Relaxed structures: Sc3CuZn3Si2

In Sc3CuZn3Si2, a fraction x of the Zn atoms was replaced by Cd. Every composition used one cell of 9 atoms with 3 of these sites, and the atoms and the lattice relaxed.

Sc3CuZn3Si2 (P-62m), relaxed in PBEsol (VASP):
{"group": "P-62m", "cell": {"a": 6.398, "c": 4.02}, "sites": [["Cu", "1a", 0, 0, 0], ["Sc", "3f", 0, 0.5783, 0], ["Si", "2d", "1/3", "2/3", 0.5], ["Zn", "3g", 0, 0.2394, 0.5]]}

Sc3CuZn3Si2 (P-62m), relaxed in r2SCAN-L (VASP):
{"group": "P-62m", "cell": {"a": 6.449, "c": 4.043}, "sites": [["Cu", "1a", 0, 0, 0], ["Sc", "3f", 0, 0.577, 0], ["Si", "2d", "1/3", "2/3", 0.5], ["Zn", "3g", 0, 0.2407, 0.5]]}

Sc3CuZn3Si2 (P-62m), relaxed in vdW-DF-cx (SIESTA):
{"group": "P-62m", "cell": {"a": 6.415, "c": 4.019}, "sites": [["Cu", "1a", 0, 0, 0], ["Sc", "3f", 0, 0.5786, 0], ["Si", "2d", "1/3", "2/3", 0.5], ["Zn", "3g", 0, 0.2378, 0.5]]}

Sc3CuZn2CdSi2 (Amm2), relaxed in PBEsol (VASP):
{"group": "Amm2", "cell": {"a": 4.038, "b": 11.206, "c": 6.599}, "sites": [["Cd", "2b", 0.5, 0, 0.7598], ["Cu", "2a", 0, 0, 0.0172], ["Sc", "2a", 0, 0, 0.4167], ["Sc", "4d", 0, 0.2119, 0.7846], ["Si", "4e", 0.5, 0.1725, 0.4922], ["Zn", "4e", 0.5, 0.1201, 0.1264]]}

Sc3CuZn2CdSi2 (Amm2), relaxed in r2SCAN-L (VASP):
{"group": "Amm2", "cell": {"a": 4.064, "b": 11.317, "c": 6.668}, "sites": [["Cd", "2b", 0.5, 0, 0.7601], ["Cu", "2a", 0, 0, 0.018], ["Sc", "2a", 0, 0, 0.4174], ["Sc", "4d", 0, 0.2129, 0.7837], ["Si", "4e", 0.5, 0.1726, 0.4917], ["Zn", "4e", 0.5, 0.1207, 0.1268]]}

Sc3CuZn2CdSi2 (Amm2), relaxed in vdW-DF-cx (SIESTA):
{"group": "Amm2", "cell": {"a": 4.041, "b": 11.221, "c": 6.619}, "sites": [["Cd", "2b", 0.5, 0, 0.7607], ["Cu", "2a", 0, 0, 0.0169], ["Sc", "2a", 0, 0, 0.4171], ["Sc", "4d", 0, 0.2118, 0.7846], ["Si", "4e", 0.5, 0.1729, 0.492], ["Zn", "4e", 0.5, 0.1187, 0.126]]}

Sc3CuZnCd2Si2 (Amm2), relaxed in PBEsol (VASP):
{"group": "Amm2", "cell": {"a": 4.039, "b": 11.672, "c": 6.626}, "sites": [["Cd", "4e", 0.5, 0.123, 0.8806], ["Cu", "2a", 0, 0, 0.0217], ["Sc", "2a", 0, 0, 0.5721], ["Sc", "4d", 0, 0.2094, 0.2074], ["Si", "4e", 0.5, 0.1613, 0.4914], ["Zn", "2b", 0.5, 0, 0.2477]]}

Sc3CuCd3Si2 (P-62m), relaxed in PBEsol (VASP):
{"group": "P-62m", "cell": {"a": 6.835, "c": 4.03}, "sites": [["Cd", "3g", 0, 0.2485, 0.5], ["Cu", "1a", 0, 0, 0], ["Sc", "3f", 0, 0.5821, 0], ["Si", "2d", "1/3", "2/3", 0.5]]}
